Relaxed structures from a DFT study of Nb on Pt's site in free-standing monolayer 1T-PtSe2

They can include metastable forms and reference structures, such as a clean host or a free molecule. Learned potentials proposed many of the starting structures, and made any amorphous part.

A slab (NbPt24Se50, charge +2, net moment 1 μB), relaxed in r2SCAN+rVV10:
75
Lattice="18.4222 0 0 -9.2111 15.9541 0 0 0 19" pbc="T T F"
Se 9.145 13.618 7.861
Se 16.583 1.023 8.064
Se 0.024 4.248 8.134
Se 14.758 4.247 8.143
Se 9.216 7.441 8.145
Se 5.466 1.048 8.217
Se 9.211 1.039 8.177
Se 12.974 1.014 8.189
Se 7.354 4.236 8.168
Se 11.068 4.231 8.159
Se 3.666 4.258 8.191
Se -1.833 7.446 8.177
Se 1.843 7.458 8.178
Se 5.522 7.453 8.17
Se 12.911 7.461 8.179
Se -0.009 10.635 8.201
Se 3.668 10.641 8.197
Se -3.692 10.65 8.191
Se 7.355 10.661 8.169
Se 11.051 10.669 8.163
Se -1.866 13.817 8.204
Se 1.845 13.803 8.197
Se 5.513 13.804 8.169
Se -5.558 13.863 8.194
Se 1.744 0.985 8.272
Pt -1.812 3.148 9.428
Pt 7.351 0 9.513
Pt 1.832 3.172 9.503
Pt 5.509 3.193 9.517
Pt 9.212 3.178 9.489
Pt 12.921 3.17 9.475
Pt -3.674 6.365 9.487
Pt 0.012 6.367 9.487
Pt 3.69 6.39 9.502
Pt 7.372 6.372 9.479
Pt 11.06 6.37 9.478
Pt -1.853 9.566 9.511
Pt 1.834 9.571 9.522
Pt 5.529 9.575 9.5
Pt 9.207 9.567 9.47
Pt 12.879 9.589 9.503
Pt -3.714 12.773 9.524
Pt -0.012 12.763 9.522
Pt 3.683 12.757 9.529
Pt 7.377 12.775 9.5
Pt 10.991 12.799 9.481
Nb 8.929 15.461 9.502
Pt 1.867 15.948 9.496
Pt 5.591 15.917 9.518
Pt 3.635 0.004 9.574
Se -0.019 2 10.73
Se 7.367 2.134 10.824
Se 11.071 2.127 10.808
Se 14.785 2.116 10.806
Se -1.826 5.257 10.785
Se 1.855 5.304 10.814
Se 5.539 5.324 10.826
Se 9.217 5.309 10.8
Se 12.9 5.292 10.796
Se -3.705 8.496 10.823
Se -0.008 8.487 10.834
Se 3.695 8.51 10.833
Se 7.383 8.497 10.804
Se 11.032 8.498 10.802
Se -5.607 11.741 10.81
Se -1.869 11.7 10.84
Se 5.557 11.7 10.831
Se 9.201 11.674 10.832
Se 0.007 14.911 10.82
Se 3.715 14.905 10.836
Se 3.668 2.143 10.871
Se 1.837 11.702 10.855
Se -7.403 14.871 10.938
Se -3.699 14.903 10.857
Se 7.221 14.728 11.139

A slab (NbPt24Se50, charge +2, net moment 3 μB), relaxed in r2SCAN+rVV10:
75
Lattice="18.4222 0 0 -9.2111 15.9541 0 0 0 19" pbc="T T F"
Se 9.202 13.554 7.907
Se 7.352 4.264 8.249
Se 11.056 4.264 8.25
Se 9.203 7.458 8.225
Se 7.343 10.666 8.242
Se 11.062 10.669 8.243
Se 1.841 0.983 8.326
Se 16.563 0.984 8.322
Se 5.518 1.071 8.275
Se 9.204 1.067 8.255
Se 12.891 1.071 8.277
Se -0.009 4.232 8.253
Se 3.665 4.256 8.272
Se 14.74 4.256 8.272
Se -1.846 7.443 8.267
Se 1.828 7.442 8.268
Se 5.505 7.467 8.264
Se 12.9 7.47 8.264
Se -0.009 10.631 8.285
Se 3.661 10.649 8.283
Se -3.679 10.65 8.282
Se -1.849 13.82 8.294
Se 1.832 13.82 8.295
Se -5.506 13.852 8.281
Se 5.489 13.851 8.281
Pt 9.203 9.587 9.548
Pt 7.369 0.004 9.601
Pt 11.038 0.004 9.602
Pt 1.833 3.158 9.588
Pt 5.519 3.199 9.597
Pt 9.204 3.196 9.576
Pt 12.888 3.199 9.599
Pt 16.572 3.157 9.588
Pt -0.009 6.359 9.585
Pt 3.679 6.384 9.592
Pt 7.363 6.393 9.569
Pt 11.043 6.394 9.569
Pt 14.725 6.384 9.592
Pt -5.54 9.595 9.591
Pt -1.85 9.561 9.606
Pt 1.832 9.56 9.606
Pt 5.522 9.593 9.591
Pt -3.685 12.767 9.626
Pt -0.008 12.753 9.618
Pt 3.668 12.766 9.626
Pt 7.38 12.794 9.558
Pt 11.024 12.796 9.558
Nb 9.199 15.374 9.573
Pt -5.504 15.947 9.656
Pt 5.489 15.945 9.658
Se -0.008 1.97 10.759
Se 3.687 2.138 10.95
Se 7.368 2.135 10.913
Se 11.04 2.134 10.914
Se -1.857 5.289 10.906
Se 1.839 5.289 10.906
Se 5.533 5.328 10.916
Se 9.204 5.325 10.895
Se 12.873 5.328 10.917
Se -3.708 8.509 10.925
Se -0.009 8.478 10.928
Se 3.69 8.508 10.924
Se 7.38 8.52 10.892
Se 11.025 8.521 10.892
Se -5.585 11.735 10.906
Se -1.853 11.681 10.947
Se 1.835 11.681 10.947
Se 5.568 11.733 10.905
Se 9.203 11.702 10.896
Se -0.008 14.888 10.935
Se 14.721 2.137 10.95
Se -3.658 14.893 10.958
Se 3.642 14.891 10.96
Se -7.26 14.811 11.09
Se 7.242 14.806 11.093

A slab (NbPt24Se50, net moment 1 μB), relaxed in r2SCAN+rVV10:
75
Lattice="18.4222 0 0 -9.2111 15.9541 0 0 0 19" pbc="T T F"
Se 16.39 1.166 7.926
Se 9.215 1.045 8.287
Se 12.918 1.035 8.263
Se 1.809 1.106 8.265
Se 5.509 1.054 8.286
Se 7.374 4.24 8.271
Se 11.061 4.242 8.266
Se 14.767 4.238 8.263
Se 0.02 4.257 8.265
Se 3.689 4.254 8.266
Se -1.846 7.443 8.278
Se 1.828 7.447 8.282
Se 5.531 7.435 8.256
Se 9.22 7.437 8.272
Se 12.907 7.439 8.287
Se -3.702 10.641 8.284
Se -0.016 10.638 8.282
Se 3.669 10.636 8.282
Se 7.365 10.621 8.267
Se 11.046 10.644 8.286
Se -5.57 13.844 8.285
Se -1.862 13.828 8.284
Se 1.836 13.82 8.278
Se 5.528 13.797 8.265
Se 9.151 13.822 8.265
Pt 3.627 0.014 9.6
Nb 18.013 0.228 9.573
Pt -1.814 3.14 9.56
Pt 1.849 3.214 9.623
Pt 5.521 3.186 9.598
Pt 9.216 3.18 9.598
Pt 12.911 3.174 9.581
Pt -0.002 6.376 9.604
Pt 3.685 6.383 9.589
Pt 7.371 6.373 9.588
Pt 11.058 6.371 9.598
Pt 14.747 6.359 9.6
Pt -1.857 9.573 9.603
Pt 1.831 9.572 9.605
Pt 5.519 9.56 9.589
Pt 9.205 9.568 9.599
Pt 12.883 9.576 9.609
Pt 7.346 12.735 9.623
Pt -3.716 12.774 9.6
Pt -0.015 12.764 9.603
Pt 3.682 12.757 9.604
Pt 11.006 12.794 9.6
Pt 1.86 15.945 9.6
Pt 5.578 15.944 9.561
Pt -1.859 15.952 9.609
Se 3.68 2.131 10.931
Se 7.366 2.128 10.924
Se 11.072 2.124 10.915
Se 14.761 2.106 10.904
Se -1.83 5.248 10.899
Se 1.855 5.341 10.934
Se 5.525 5.32 10.913
Se 9.212 5.31 10.916
Se 12.901 5.291 10.915
Se -3.69 8.492 10.927
Se -0.014 8.504 10.929
Se 3.678 8.505 10.921
Se 7.36 8.498 10.913
Se 11.045 8.499 10.924
Se -5.562 11.715 10.92
Se -1.864 11.705 10.923
Se 1.833 11.703 10.929
Se 5.506 11.666 10.935
Se 9.199 11.69 10.931
Se -7.472 14.942 10.893
Se -3.723 14.902 10.92
Se 0.005 14.892 10.927
Se 3.744 14.904 10.899
Se 0.021 2.247 11.072
Se 7.268 14.8 11.074

A slab (NbPt24Se50, charge +1), relaxed in r2SCAN+rVV10:
75
Lattice="18.4222 0 0 -9.2111 15.9541 0 0 0 19" pbc="T T F"
Se 16.411 1.101 7.864
Se 9.222 13.829 8.084
Se 12.926 1.033 8.175
Se 1.738 1.058 8.198
Se 5.486 1.053 8.186
Se 9.206 1.051 8.177
Se 0.014 4.234 8.172
Se 3.652 4.244 8.192
Se 11.058 4.247 8.159
Se 14.772 4.227 8.168
Se 7.354 4.254 8.17
Se -1.837 7.435 8.186
Se 1.827 7.448 8.192
Se 12.919 7.436 8.186
Se 5.524 7.471 8.174
Se 9.212 7.462 8.168
Se -3.684 10.632 8.186
Se -0.006 10.635 8.196
Se 11.066 10.633 8.162
Se 3.677 10.659 8.193
Se 7.384 10.725 8.202
Se -5.543 13.838 8.167
Se -1.854 13.822 8.185
Se 1.842 13.818 8.19
Se 5.527 13.828 8.174
Pt 3.61 0.001 9.5
Pt 7.343 0.001 9.5
Pt 11.058 0 9.499
Pt 14.78 0 9.5
Nb 17.941 0.004 9.502
Pt 16.602 3.119 9.473
Pt 1.829 3.181 9.533
Pt 5.51 3.188 9.5
Pt 9.203 3.19 9.488
Pt 12.9 3.18 9.48
Pt 14.753 6.35 9.505
Pt 0.001 6.364 9.512
Pt 3.685 6.385 9.498
Pt 7.367 6.389 9.489
Pt 11.054 6.38 9.488
Pt -5.527 9.571 9.505
Pt -1.845 9.566 9.513
Pt 1.842 9.575 9.515
Pt 5.541 9.605 9.499
Pt 9.212 9.591 9.492
Pt -3.703 12.768 9.501
Pt -0.009 12.765 9.512
Pt 3.688 12.775 9.52
Pt 7.39 12.834 9.53
Pt 11.038 12.776 9.469
Se 3.67 2.117 10.835
Se 7.358 2.133 10.814
Se 11.054 2.136 10.81
Se 14.739 2.126 10.827
Se -1.827 5.229 10.802
Se 1.856 5.324 10.842
Se 5.529 5.323 10.816
Se 9.206 5.319 10.806
Se 12.888 5.295 10.809
Se -3.687 8.484 10.829
Se 0 8.494 10.835
Se 3.707 8.519 10.817
Se 7.374 8.52 10.818
Se 11.039 8.507 10.811
Se -5.56 11.713 10.81
Se -1.858 11.702 10.831
Se 1.845 11.708 10.842
Se 5.558 11.728 10.835
Se 9.224 11.722 10.831
Se -7.473 14.9 10.803
Se -3.726 14.903 10.814
Se -0.005 14.904 10.822
Se 3.714 14.922 10.824
Se 0.013 2.129 10.921
Se 7.199 14.854 11.136

A slab (NbPt24Se50, charge +1, net moment 2 μB), relaxed in r2SCAN+rVV10:
75
Lattice="18.4222 0 0 -9.2111 15.9541 0 0 0 19" pbc="T T F"
Se 16.453 1.133 7.913
Se 9.196 13.717 7.915
Se 9.225 1.06 8.047
Se 7.359 4.256 8.035
Se 11.054 4.257 8.03
Se 14.726 4.288 8.035
Se 5.519 7.463 8.048
Se 9.203 7.461 8.032
Se 12.903 7.46 8.046
Se 11.068 10.629 8.034
Se -5.512 13.83 8.033
Se 12.954 1.044 8.08
Se 5.521 1.052 8.057
Se 3.659 4.245 8.064
Se -0.001 4.263 8.05
Se -1.837 7.457 8.07
Se 1.838 7.457 8.064
Se -3.675 10.644 8.067
Se 0.007 10.644 8.078
Se 3.684 10.662 8.078
Se 7.373 10.71 8.078
Se -1.828 13.825 8.06
Se 1.861 13.823 8.079
Se 5.53 13.839 8.087
Se 1.726 0.993 8.212
Pt 16.551 3.217 9.348
Pt 11.057 12.753 9.335
Pt 7.377 0.005 9.375
Pt 11.071 0.009 9.384
Pt 14.77 0.003 9.433
Pt 1.819 3.169 9.39
Pt 5.523 3.189 9.368
Pt 9.209 3.197 9.359
Pt 12.895 3.201 9.362
Pt -3.686 6.397 9.381
Pt 0 6.385 9.388
Pt 3.681 6.382 9.377
Pt 7.364 6.387 9.361
Pt 11.05 6.39 9.354
Pt -5.523 9.58 9.378
Pt -1.839 9.581 9.397
Pt 1.847 9.579 9.398
Pt 5.537 9.591 9.381
Pt 9.212 9.584 9.361
Pt -3.681 12.773 9.38
Pt 0.007 12.771 9.399
Pt 3.692 12.773 9.42
Pt 7.38 12.806 9.428
Nb 8.709 15.695 9.449
Pt -5.536 15.95 9.375
Se -7.42 14.871 10.648
Se -0.071 2.111 10.678
Se 3.682 2.123 10.704
Se 7.371 2.139 10.691
Se 11.051 2.146 10.692
Se 14.733 2.164 10.716
Se -1.847 5.327 10.71
Se 1.845 5.307 10.701
Se 5.53 5.316 10.69
Se 9.207 5.324 10.678
Se 12.882 5.323 10.682
Se -3.688 8.519 10.716
Se 0.006 8.509 10.718
Se 3.702 8.507 10.7
Se 7.378 8.51 10.691
Se 11.043 8.512 10.681
Se -5.527 11.713 10.702
Se -1.843 11.715 10.718
Se 1.846 11.705 10.736
Se 5.551 11.702 10.732
Se 9.238 11.702 10.707
Se -3.682 14.907 10.697
Se 0.008 14.912 10.703
Se 3.692 14.918 10.735
Se 7.12 14.756 11.087

A slab (NbPt24Se50, charge +1), relaxed in HSE06:
75
Lattice="18.4601 0 0 -9.23 15.9869 0 0 0 19" pbc="T T F"
Se 16.452 1.095 7.876
Se 9.246 13.855 8.095
Se 12.958 1.034 8.196
Se 1.742 1.059 8.219
Se 5.498 1.054 8.207
Se 9.228 1.051 8.199
Se 0.012 4.243 8.195
Se 14.804 4.232 8.186
Se 3.658 4.252 8.213
Se 7.369 4.262 8.19
Se 11.081 4.255 8.178
Se 12.949 7.45 8.206
Se -1.839 7.45 8.209
Se 1.832 7.464 8.215
Se 5.536 7.489 8.195
Se 9.233 7.476 8.185
Se -3.688 10.653 8.209
Se -0.004 10.657 8.221
Se 3.686 10.684 8.217
Se 11.092 10.652 8.18
Se 7.402 10.752 8.22
Se -1.855 13.849 8.21
Se 1.848 13.846 8.215
Se -5.551 13.865 8.189
Se 5.539 13.858 8.197
Pt 3.619 0 9.5
Pt 7.36 0 9.5
Pt 11.084 0.001 9.5
Pt 14.811 0.001 9.501
Pt 16.636 3.128 9.471
Pt 1.832 3.186 9.532
Pt 5.521 3.194 9.498
Pt 9.222 3.196 9.485
Pt 12.927 3.187 9.478
Pt 0.003 6.377 9.512
Pt 3.693 6.399 9.497
Pt 7.383 6.403 9.486
Pt 11.078 6.393 9.484
Pt 14.785 6.362 9.504
Pt -5.536 9.588 9.504
Pt -1.847 9.585 9.515
Pt 1.848 9.595 9.517
Pt 5.555 9.626 9.498
Pt 9.233 9.61 9.488
Pt -3.708 12.793 9.502
Pt -0.007 12.791 9.516
Pt 3.698 12.802 9.523
Pt 11.063 12.801 9.466
Pt 7.407 12.861 9.528
Nb 8.749 15.981 9.496
Se 3.678 2.122 10.811
Se 7.374 2.138 10.791
Se 11.078 2.142 10.786
Se 14.769 2.131 10.804
Se -1.828 5.235 10.78
Se 1.861 5.334 10.82
Se 5.541 5.334 10.792
Se 9.226 5.331 10.78
Se 12.915 5.305 10.785
Se -3.693 8.499 10.807
Se 0.003 8.511 10.815
Se 3.719 8.537 10.795
Se 7.391 8.537 10.792
Se 11.062 8.523 10.785
Se -5.571 11.736 10.788
Se -1.86 11.726 10.811
Se 1.852 11.732 10.823
Se 9.243 11.744 10.804
Se 5.575 11.757 10.814
Se -7.487 14.927 10.781
Se -3.732 14.933 10.793
Se -0.002 14.936 10.801
Se 3.728 14.955 10.805
Se 0.014 2.125 10.898
Se 7.223 14.893 11.124

A slab (NbPt24Se50, net moment 1 μB), relaxed in HSE06:
75
Lattice="18.4601 0 0 -9.23 15.9869 0 0 0 19" pbc="T T F"
Se 16.428 1.174 7.942
Se 12.949 1.044 8.289
Se 1.831 1.128 8.284
Se 5.529 1.066 8.315
Se 9.239 1.053 8.318
Se 0.026 4.274 8.3
Se 3.694 4.269 8.306
Se 7.391 4.256 8.305
Se 11.087 4.257 8.297
Se 14.801 4.251 8.289
Se -1.845 7.464 8.312
Se 1.835 7.469 8.321
Se 5.543 7.457 8.294
Se 9.24 7.458 8.305
Se 12.937 7.459 8.318
Se -3.706 10.667 8.315
Se -0.012 10.665 8.318
Se 3.679 10.663 8.32
Se 7.38 10.653 8.306
Se 11.071 10.666 8.315
Se 5.542 13.827 8.3
Se 9.168 13.838 8.286
Se -5.576 13.877 8.313
Se -1.86 13.862 8.315
Se 1.844 13.853 8.312
Pt 3.642 0.021 9.604
Pt 7.373 0.003 9.618
Nb 18.074 0.225 9.55
Pt -1.815 3.157 9.566
Pt 1.855 3.228 9.636
Pt 5.536 3.2 9.61
Pt 9.238 3.193 9.607
Pt 12.941 3.186 9.586
Pt -3.679 6.377 9.61
Pt 0.001 6.396 9.619
Pt 3.695 6.402 9.606
Pt 7.389 6.392 9.602
Pt 11.084 6.39 9.607
Pt -1.857 9.598 9.616
Pt 1.837 9.597 9.621
Pt 5.533 9.585 9.606
Pt 9.227 9.592 9.61
Pt 12.913 9.6 9.618
Pt -3.72 12.806 9.608
Pt -0.011 12.796 9.615
Pt 3.692 12.788 9.619
Pt 7.362 12.766 9.636
Pt 11.033 12.823 9.604
Pt 1.868 15.984 9.609
Pt 5.59 15.981 9.565
Se 3.69 2.141 10.917
Se 7.386 2.138 10.912
Se 11.1 2.135 10.901
Se 14.794 2.117 10.884
Se -1.832 5.26 10.888
Se 5.54 5.336 10.905
Se 9.235 5.326 10.905
Se 12.931 5.306 10.901
Se 1.858 5.361 10.932
Se -3.695 8.514 10.915
Se -0.012 8.529 10.922
Se 3.688 8.528 10.916
Se 7.378 8.521 10.906
Se 11.071 8.521 10.912
Se -5.57 11.745 10.905
Se -1.866 11.736 10.911
Se 1.838 11.733 10.922
Se 5.517 11.697 10.931
Se 9.221 11.721 10.917
Se -3.726 14.938 10.905
Se 0.01 14.93 10.915
Se 3.759 14.943 10.887
Se -7.477 14.975 10.872
Se 0.025 2.258 11.058
Se 7.289 14.836 11.056

A slab (NbPt24Se50, charge -1), relaxed in r2SCAN+rVV10:
75
Lattice="18.4222 0 0 -9.2111 15.9541 0 0 0 19" pbc="T T F"
Se 16.409 1.163 7.933
Se 7.382 4.242 8.243
Se 0.01 4.259 8.237
Se 3.745 4.29 8.194
Se 11.049 4.257 8.234
Se 5.546 7.434 8.207
Se 9.228 7.441 8.243
Se 1.83 7.453 8.237
Se -0.023 10.649 8.246
Se 3.671 10.643 8.238
Se 7.368 10.568 8.195
Se 5.528 13.816 8.237
Se 12.924 1.048 8.266
Se 1.79 1.107 8.278
Se 5.497 1.058 8.273
Se 9.22 1.053 8.271
Se 14.766 4.238 8.265
Se 12.909 7.443 8.271
Se -1.851 7.451 8.25
Se -3.707 10.652 8.261
Se 11.043 10.664 8.274
Se -1.867 13.839 8.261
Se 1.833 13.831 8.25
Se -5.578 13.857 8.279
Se 9.147 13.851 8.28
Pt 3.693 6.395 9.543
Pt 5.52 9.558 9.543
Pt 3.62 0.022 9.599
Pt 7.351 0.007 9.588
Nb 17.974 0.261 9.646
Pt -1.813 3.148 9.553
Pt 1.865 3.236 9.586
Pt 5.516 3.195 9.572
Pt 9.227 3.184 9.581
Pt 12.908 3.184 9.581
Pt -3.673 6.368 9.585
Pt 0.004 6.382 9.568
Pt 7.378 6.377 9.554
Pt 11.067 6.372 9.581
Pt -1.859 9.583 9.574
Pt 1.831 9.579 9.56
Pt 9.202 9.58 9.572
Pt 12.881 9.585 9.588
Pt 7.341 12.721 9.587
Pt -3.718 12.783 9.584
Pt -0.017 12.772 9.574
Pt 3.686 12.76 9.568
Pt 11.002 12.809 9.6
Pt 1.86 15.95 9.585
Pt 5.579 15.951 9.553
Se 3.687 2.145 10.914
Se 7.367 2.136 10.905
Se 11.072 2.124 10.911
Se 14.804 2.089 10.918
Se -1.819 5.266 10.876
Se 5.524 5.331 10.872
Se 9.217 5.315 10.889
Se 12.908 5.303 10.911
Se 1.867 5.351 10.883
Se -3.688 8.504 10.905
Se -0.009 8.515 10.891
Se 3.674 8.515 10.879
Se 7.356 8.504 10.872
Se 11.045 8.507 10.905
Se -5.56 11.72 10.906
Se -1.86 11.71 10.899
Se 1.832 11.704 10.891
Se 5.51 11.662 10.885
Se 9.197 11.689 10.915
Se -3.718 14.909 10.906
Se 0.002 14.896 10.905
Se 3.742 14.896 10.876
Se -7.474 14.952 10.903
Se 0.019 2.254 11.067
Se 7.269 14.811 11.065

A slab (NbPt24Se50, charge -1, net moment 2 μB), relaxed in r2SCAN+rVV10:
75
Lattice="18.4222 0 0 -9.2111 15.9541 0 0 0 19" pbc="T T F"
Se 9.138 13.656 7.967
Se 1.962 1.076 8.115
Se 16.586 1.039 8.167
Se 5.561 1.078 8.168
Se 9.226 1.074 8.162
Se 12.899 1.067 8.166
Se 0.006 4.231 8.185
Se 14.751 4.249 8.184
Se 3.693 4.252 8.188
Se 7.384 4.26 8.175
Se 11.069 4.262 8.179
Se -1.845 7.438 8.178
Se 1.841 7.429 8.187
Se 5.525 7.429 8.182
Se 9.218 7.448 8.174
Se 12.893 7.467 8.187
Se -3.697 10.65 8.179
Se -0.01 10.627 8.181
Se 3.672 10.616 8.184
Se 7.342 10.596 8.166
Se 11.033 10.7 8.195
Se -5.533 13.849 8.185
Se -1.847 13.826 8.179
Se 1.836 13.818 8.176
Se 5.494 13.811 8.161
Pt 3.737 0.013 9.534
Pt 7.391 0.004 9.496
Pt -1.824 3.157 9.502
Pt 1.854 3.174 9.505
Pt 5.541 3.192 9.503
Pt 9.227 3.194 9.498
Pt 12.911 3.183 9.502
Pt -3.684 6.379 9.504
Pt -0.003 6.363 9.504
Pt 3.681 6.37 9.514
Pt 7.376 6.383 9.504
Pt 11.06 6.389 9.507
Pt -5.547 9.606 9.505
Pt -1.854 9.569 9.501
Pt 1.829 9.559 9.508
Pt 5.51 9.553 9.51
Pt 9.203 9.581 9.498
Pt 7.33 12.721 9.471
Pt -3.69 12.774 9.51
Pt -0.008 12.757 9.502
Pt 3.674 12.751 9.503
Pt 11.008 12.837 9.502
Nb -9.046 15.666 9.493
Pt 1.851 15.95 9.492
Pt 5.533 15.935 9.499
Se 0.016 2.105 10.835
Se 3.711 2.146 10.843
Se 7.39 2.127 10.821
Se 11.066 2.118 10.819
Se 14.754 2.108 10.819
Se -1.845 5.302 10.822
Se 1.835 5.315 10.839
Se 5.535 5.317 10.83
Se 9.222 5.32 10.826
Se 12.902 5.315 10.829
Se -3.704 8.521 10.822
Se -0.016 8.498 10.828
Se 3.666 8.5 10.844
Se 7.37 8.51 10.827
Se 11.046 8.525 10.829
Se -5.576 11.75 10.812
Se -1.85 11.695 10.833
Se 1.829 11.689 10.832
Se 5.492 11.675 10.839
Se 9.194 11.713 10.822
Se -3.639 14.893 10.841
Se 0.012 14.883 10.824
Se 3.681 14.88 10.817
Se 7.297 14.793 10.887
Se -7.19 14.869 11.033

A slab (NbPt24Se50, charge -1, net moment 2 μB), relaxed in r2SCAN+rVV10:
75
Lattice="18.4222 0 0 -9.2111 15.9541 0 0 0 19" pbc="T T F"
Se 16.524 1.253 7.87
Se 1.821 1.112 8.295
Se 5.511 1.07 8.318
Se 9.224 1.058 8.335
Se 7.386 4.248 8.328
Se 11.069 4.239 8.328
Se 14.764 4.233 8.313
Se 0.035 4.275 8.292
Se 3.705 4.265 8.305
Se -1.837 7.447 8.318
Se 1.845 7.447 8.315
Se 5.544 7.444 8.313
Se 9.224 7.439 8.326
Se 12.908 7.439 8.331
Se -3.7 10.644 8.318
Se -0.009 10.641 8.33
Se 3.683 10.642 8.334
Se 7.366 10.625 8.326
Se 11.045 10.646 8.327
Se -1.858 13.836 8.329
Se 1.838 13.823 8.347
Se 9.143 13.822 8.306
Se -5.567 13.852 8.319
Se 12.934 1.012 8.366
Se 5.52 13.818 8.363
Pt 3.633 0.021 9.633
Pt 14.843 0.003 9.643
Nb 17.988 0.246 9.577
Pt -1.802 3.152 9.591
Pt 5.528 3.192 9.644
Pt 12.922 3.17 9.647
Pt -3.668 6.361 9.641
Pt 0.01 6.39 9.642
Pt 3.694 6.389 9.635
Pt 7.38 6.378 9.647
Pt -1.855 9.577 9.643
Pt 12.886 9.58 9.648
Pt -3.716 12.778 9.636
Pt 11.006 12.804 9.635
Pt 7.352 0.002 9.652
Pt 1.856 3.219 9.651
Pt 9.225 3.182 9.658
Pt 11.067 6.372 9.651
Pt 1.833 9.573 9.652
Pt 5.525 9.568 9.651
Pt 9.211 9.574 9.651
Pt 7.351 12.742 9.686
Pt -0.017 12.766 9.657
Pt 3.676 12.76 9.676
Pt 1.85 15.94 9.674
Se 14.801 2.117 10.949
Se -1.82 5.26 10.937
Se -7.471 14.954 10.918
Se 3.683 2.133 10.965
Se 7.368 2.126 10.971
Se 11.078 2.122 10.979
Se 1.859 5.345 10.967
Se 5.53 5.324 10.966
Se 9.222 5.315 10.975
Se 12.914 5.302 10.968
Se -3.687 8.498 10.965
Se -0.018 8.514 10.979
Se 3.676 8.51 10.971
Se 7.369 8.504 10.972
Se 11.054 8.505 10.972
Se -5.561 11.721 10.954
Se -1.873 11.705 10.966
Se 1.822 11.701 10.989
Se 5.509 11.676 10.996
Se 9.215 11.695 10.982
Se 3.609 14.836 11.046
Se -3.723 14.899 10.964
Se -0.011 14.887 10.987
Se 0.026 2.246 11.091
Se 7.3 14.815 11.13

A slab (NbPt24Se50, charge -1, net moment 2 μB), relaxed in HSE06:
75
Lattice="18.4601 0 0 -9.23 15.9869 0 0 0 19" pbc="T T F"
Se 9.147 13.686 8.013
Se 1.994 1.094 8.137
Se 5.58 1.078 8.193
Se 9.247 1.077 8.187
Se 12.922 1.07 8.19
Se 16.582 1.063 8.169
Se 0.01 4.242 8.207
Se 3.712 4.263 8.201
Se 7.406 4.269 8.196
Se 11.091 4.273 8.202
Se 14.776 4.262 8.202
Se 1.847 7.444 8.203
Se 5.541 7.44 8.195
Se -1.849 7.454 8.196
Se 9.239 7.461 8.196
Se 12.918 7.481 8.205
Se -0.008 10.649 8.196
Se 3.681 10.637 8.201
Se 7.359 10.606 8.174
Se -3.704 10.671 8.197
Se 11.057 10.717 8.209
Se 1.839 13.847 8.198
Se 5.507 13.837 8.19
Se -5.536 13.88 8.214
Se -1.847 13.854 8.205
Pt 3.76 0.012 9.533
Pt 7.412 0.002 9.501
Pt -1.833 3.176 9.501
Pt 1.867 3.189 9.503
Pt 5.559 3.201 9.5
Pt 9.248 3.2 9.5
Pt 12.937 3.191 9.502
Pt -3.692 6.395 9.501
Pt -0.002 6.379 9.5
Pt 3.692 6.384 9.508
Pt 7.393 6.395 9.501
Pt 11.084 6.402 9.507
Pt -5.557 9.624 9.501
Pt -1.856 9.589 9.496
Pt 1.834 9.578 9.503
Pt 5.522 9.569 9.502
Pt 9.224 9.6 9.492
Pt 7.34 12.737 9.469
Pt -3.695 12.799 9.51
Pt -0.005 12.781 9.502
Pt 3.678 12.773 9.503
Pt -7.419 12.85 9.501
Nb -9.108 15.776 9.499
Pt 1.855 15.981 9.495
Pt 5.535 15.965 9.499
Se 3.723 2.149 10.812
Se 7.408 2.131 10.802
Se 11.09 2.122 10.8
Se 14.782 2.112 10.794
Se 0.018 2.157 10.832
Se -1.849 5.321 10.8
Se 1.842 5.331 10.812
Se 5.548 5.331 10.805
Se 9.242 5.331 10.807
Se 12.93 5.328 10.807
Se -3.708 8.54 10.798
Se -0.016 8.518 10.801
Se 3.674 8.517 10.816
Se 7.386 8.527 10.798
Se 11.071 8.543 10.805
Se -1.851 11.716 10.807
Se 1.83 11.707 10.808
Se 5.507 11.693 10.81
Se 9.208 11.735 10.788
Se -5.58 11.77 10.793
Se -3.635 14.917 10.829
Se 0.016 14.909 10.808
Se 3.682 14.904 10.802
Se 7.286 14.807 10.864
Se -7.197 14.908 10.987

A slab (NbPt24Se50, charge -1), relaxed in HSE06:
75
Lattice="18.4601 0 0 -9.23 15.9869 0 0 0 19" pbc="T T F"
Se 16.433 1.171 7.959
Se 3.767 4.307 8.242
Se 7.383 10.571 8.242
Se 12.947 1.049 8.298
Se 1.812 1.12 8.314
Se 5.517 1.062 8.321
Se 9.238 1.055 8.32
Se 0.013 4.271 8.284
Se 7.405 4.252 8.298
Se 11.077 4.263 8.292
Se 14.795 4.25 8.298
Se 5.561 7.448 8.264
Se 9.251 7.448 8.298
Se -1.853 7.466 8.297
Se 1.838 7.469 8.291
Se 12.935 7.459 8.32
Se -3.713 10.672 8.309
Se -0.02 10.669 8.295
Se 3.681 10.661 8.291
Se 11.069 10.678 8.322
Se 5.538 13.84 8.283
Se -5.586 13.883 8.324
Se -1.868 13.866 8.309
Se 1.838 13.858 8.297
Se 9.166 13.858 8.314
Pt 3.632 0.023 9.621
Pt 7.369 0.004 9.616
Pt 14.813 0 9.563
Nb 18.023 0.254 9.64
Pt -1.823 3.159 9.563
Pt 1.875 3.246 9.606
Pt 5.535 3.201 9.601
Pt 9.246 3.19 9.612
Pt 12.941 3.187 9.599
Pt -3.678 6.38 9.608
Pt 0.005 6.396 9.594
Pt 3.704 6.41 9.577
Pt 7.395 6.389 9.588
Pt 11.091 6.385 9.612
Pt -1.86 9.601 9.601
Pt 1.836 9.598 9.591
Pt 5.531 9.574 9.577
Pt 9.225 9.593 9.601
Pt 12.911 9.603 9.616
Pt 7.356 12.74 9.605
Pt -3.724 12.808 9.609
Pt -0.014 12.797 9.6
Pt 3.694 12.785 9.594
Pt 11.026 12.831 9.621
Pt 1.866 15.982 9.608
Se 7.387 2.136 10.914
Se 11.102 2.126 10.912
Se 14.825 2.099 10.901
Se 3.695 2.151 10.911
Se -1.822 5.269 10.876
Se 5.537 5.341 10.883
Se 9.238 5.324 10.902
Se 12.94 5.309 10.912
Se 1.87 5.364 10.89
Se -3.691 8.518 10.909
Se -0.009 8.532 10.898
Se 3.679 8.534 10.895
Se 7.373 8.521 10.883
Se 11.074 8.522 10.914
Se -5.567 11.743 10.911
Se -1.863 11.734 10.902
Se 1.837 11.729 10.897
Se 5.519 11.686 10.89
Se 9.215 11.712 10.912
Se -3.723 14.937 10.911
Se 0.008 14.925 10.909
Se 3.757 14.93 10.875
Se -7.487 14.981 10.897
Se 0.025 2.254 11.041
Se 7.291 14.837 11.04
